Relaxed surfaces of SrSiCu2Se4 (P3121)

Miller indices refer to the conventional cell with roughly a = 6.3 Å, c = 15.8 Å. A slab's termination, or an adsorbate's site, needn't be the most stable one. Unless it was free, the lattice is the bulk crystal's, which may come from another functional.

A (10-10) slab (12 Cu, 24 Se, 6 Si and 6 Sr atoms), relaxed in r2SCAN+rVV10:
48
Lattice="6.3379 0 0 0 15.8184 0 0 0 26.7765" pbc="T T F"
Se 1.859 6.139 7.756
Sr 5.007 5.356 8.065
Se 1.424 9.699 8.122
Se 3.612 2.677 8.683
Cu 1.92 4.215 9.199
Si 2.308 7.894 9.162
Cu 1.87 11.606 9.185
Se 4.57 8.009 9.358
Se 1.555 13.701 9.924
Se 6.328 0.926 10.607
Si 4.848 2.649 10.563
Se 0.02 4.412 10.61
Cu 5.751 14.497 10.723
Sr 5.998 10.21 10.861
Cu 5.563 6.704 11.115
Se 1.487 7.664 11.297
Se 4.505 12.888 11.797
Si 2.251 13.264 12.036
Se 3.483 2.74 12.412
Cu 1.432 1.445 12.467
Cu 2.309 9.162 12.957
Se 1.409 11.444 13.147
Sr 1.666 5.188 13.281
Se 4.889 6.105 13.359
Se 1.72 14.986 13.418
Sr 4.835 0.085 13.495
Se 4.578 9.647 13.63
Cu 5.478 11.929 13.82
Cu 4.601 3.827 14.309
Se 0.314 2.533 14.364
Si 5.42 7.827 14.74
Se 1.336 8.203 14.98
Se 4.656 13.427 15.48
Cu 2.394 14.388 15.662
Sr 2.829 10.881 15.916
Cu 2.582 6.595 16.053
Se 3.189 0.861 16.167
Si 1.679 2.624 16.213
Se 3.159 4.347 16.169
Se 4.724 7.39 16.853
Se 1.401 13.082 17.418
Cu 5.089 1.058 17.577
Cu 5.039 9.485 17.591
Si 5.477 13.197 17.615
Se 0.443 2.596 18.093
Se 4.593 11.393 18.654
Sr 1.838 15.735 18.712
Se 5.028 14.952 19.02

A (10-12) slab (18 Cu, 36 Se, 9 Si and 9 Sr atoms), relaxed in r2SCAN+rVV10:
72
Lattice="6.3379 0 0 0 19.2543 0 0 0 28.4624" pbc="T T F"
Se 1.068 9.854 7.848
Se 4.514 7.371 8.018
Se 0.619 16.445 8.004
Se 1.709 3.447 8.426
Se 3.003 13.58 8.679
Cu 6.237 2.21 8.798
Cu 2.538 8.298 8.804
Si 5.559 9.145 8.832
Sr 1.905 19.138 9.043
Se 5.018 0.358 9.344
Cu 5.172 17.066 9.326
Si 1.77 15.239 9.532
Sr 6.198 5.43 9.889
Se 4.541 10.722 10.055
Sr 1.457 11.517 10.542
Cu 4.501 13.443 10.508
Se 3.244 16.716 10.586
Cu 2.207 3.049 10.694
Se 1.416 8.043 10.899
Se 0.292 14.382 11.137
Cu 5.603 9.013 11.338
Si 5.458 1.13 11.473
Se 4.55 3.218 11.516
Se 1.362 1.058 11.87
Se 4.497 6.941 12.285
Cu 2.433 18.218 12.319
Se 1.452 4.638 12.519
Si 2.24 6.77 12.627
Se 3.458 12.999 12.672
Cu 5.477 4.845 13.109
Se 4.563 19.095 13.125
Se 6.264 10.481 13.333
Cu 1.421 14.119 13.304
Sr 4.789 15.86 13.279
Se 1.613 16.528 13.8
Sr 2.984 2.405 14.231
Si 4.836 12.032 14.231
Se 1.613 7.537 14.662
Se 6.264 13.583 15.13
Sr 4.789 8.205 15.183
Cu 1.421 9.945 15.158
Se 4.563 4.969 15.338
Cu 5.477 19.219 15.353
Se 3.458 11.065 15.79
Si 2.24 17.295 15.835
Se 1.452 0.172 15.943
Cu 2.433 5.846 16.144
Se 4.497 17.124 16.178
Se 1.362 3.752 16.593
Se 4.55 1.592 16.946
Si 5.458 3.681 16.99
Cu 5.603 15.051 17.124
Se 0.292 9.683 17.325
Se 1.416 16.022 17.563
Cu 2.207 1.761 17.768
Se 3.244 7.348 17.877
Sr 1.457 12.548 17.92
Cu 4.501 10.622 17.954
Se 4.541 13.342 18.407
Sr 6.198 18.635 18.573
Si 1.77 8.825 18.93
Se 5.018 4.452 19.118
Cu 5.172 6.999 19.136
Sr 1.905 4.927 19.419
Si 5.559 14.92 19.63
Cu 6.237 2.6 19.665
Cu 2.538 15.767 19.658
Se 3.003 10.484 19.783
Se 1.709 1.363 20.036
Se 4.514 16.694 20.445
Se 0.619 7.62 20.459
Se 1.068 14.211 20.614

A (0001) slab (12 Cu, 24 Se, 6 Si and 6 Sr atoms), relaxed in r2SCAN+rVV10 with the first 22 atoms held:
48
Lattice="6.3379 0 0 0 10.9775 0 0 0 31.2184" pbc="T T F"
Se 4.621 2.71 12.116
Se 1.452 8.199 12.116
Sr 2.939 0 12.973
Sr 6.108 5.489 12.973
Se 1.452 2.778 13.829
Se 4.621 8.267 13.829
Cu 5.503 2.313 14.361
Cu 2.334 7.802 14.361
Se 4.532 4.233 15.526
Se 1.364 9.722 15.526
Si 2.273 3.936 15.609
Si 5.442 9.425 15.609
Se 4.569 0.553 15.692
Se 1.4 6.042 15.692
Cu 2.42 0.434 16.858
Cu 5.589 5.923 16.858
Se 1.68 2.647 17.389
Se 4.849 8.136 17.389
Sr 4.869 2.545 18.246
Sr 1.7 8.034 18.246
Se 0.037 5.357 19.102
Se 3.205 10.846 19.102
Sr 5.114 8.472 8.323
Se 4.753 2.67 8.429
Se 1.892 8.205 8.392
Cu 2.234 10.204 9.611
Cu 5.387 4.548 9.666
Si 5.455 1.64 10.246
Se 1.369 4.867 10.182
Si 2.208 6.952 10.35
Se 4.534 10.446 10.362
Se 1.343 1.205 10.469
Se 4.486 6.603 10.512
Cu 2.34 3.152 11.544
Cu 5.485 8.62 11.597
Cu 1.552 3.581 19.613
Cu 4.738 9.085 19.664
Se 0.309 1.665 20.626
Se 3.547 7.289 20.823
Se 3.607 3.673 20.852
Si 4.986 5.551 20.924
Si 1.776 10.859 20.91
Se 0.366 9.089 21.022
Cu 4.452 1.481 21.5
Cu 1.356 6.97 21.616
Se 2.978 0.212 22.815
Se 6.235 5.549 22.822
Sr 1.618 3.014 22.896

A (01-12) slab (18 Cu, 36 Se, 9 Si and 9 Sr atoms), relaxed in r2SCAN+rVV10:
72
Lattice="6.3379 0 0 0 19.2543 0 0 0 28.9299" pbc="T T F"
Se 4.527 16.755 8.01
Se 4.887 12.976 8.136
Se 0.003 6.254 8.279
Se 3.352 4.034 8.424
Cu 5.505 8.207 8.914
Cu 2.948 12.084 8.872
Se 4.959 0.896 9.546
Se 1.351 17.685 9.502
Sr 1.846 1.455 9.589
Cu 1.765 5.346 9.632
Si 5.415 17.894 9.648
Si 4.869 5.093 9.653
Si 5.425 12.046 10.086
Sr 3.086 15.157 10.064
Se 4.692 9.824 10.197
Se 1.361 12.027 10.472
Sr 1.676 8.891 10.719
Se 6.308 3.898 11.009
Se 3.598 6.373 11.197
Cu 2.266 17.876 11.712
Cu 5.464 1.58 11.756
Se 4.598 17.305 11.772
Se 4.644 13.019 12.008
Cu 1.566 5.354 12.113
Cu 4.699 8.362 12.181
Se 1.3 0.676 12.498
Cu 2.499 12.055 12.605
Cu 5.411 15.222 12.691
Se 1.413 15.779 12.744
Se 0.341 7.306 13.026
Se 3.165 9.8 13.367
Sr 4.833 4.746 13.798
Se 4.484 1.651 13.962
Si 2.22 1.838 14.218
Se 1.654 4.07 14.21
Si 1.73 8.425 14.465
Sr 6.043 18.052 14.465
Se 1.654 12.779 14.72
Si 2.22 15.011 14.712
Se 4.484 15.198 14.968
Sr 4.833 12.103 15.132
Se 3.165 7.049 15.562
Se 0.341 9.544 15.904
Se 1.413 1.07 16.186
Cu 5.411 1.627 16.239
Cu 2.499 4.794 16.325
Se 1.3 16.173 16.432
Cu 4.699 8.488 16.749
Cu 1.566 11.495 16.817
Se 4.644 3.83 16.922
Cu 5.464 15.269 17.174
Cu 2.266 18.228 17.218
Se 4.598 18.798 17.158
Se 3.598 10.476 17.733
Se 6.308 12.952 17.921
Sr 1.676 7.959 18.211
Se 1.361 4.822 18.458
Se 4.692 7.026 18.733
Si 5.425 4.804 18.844
Sr 3.086 1.692 18.866
Cu 1.765 11.503 19.298
Si 4.869 11.756 19.277
Sr 1.846 15.395 19.341
Si 5.415 18.209 19.282
Se 4.959 15.953 19.384
Se 1.351 18.418 19.428
Cu 5.505 8.643 20.016
Cu 2.948 4.765 20.058
Se 3.352 12.815 20.506
Se 0.003 10.595 20.651
Se 4.887 3.873 20.794
Se 4.527 0.094 20.92
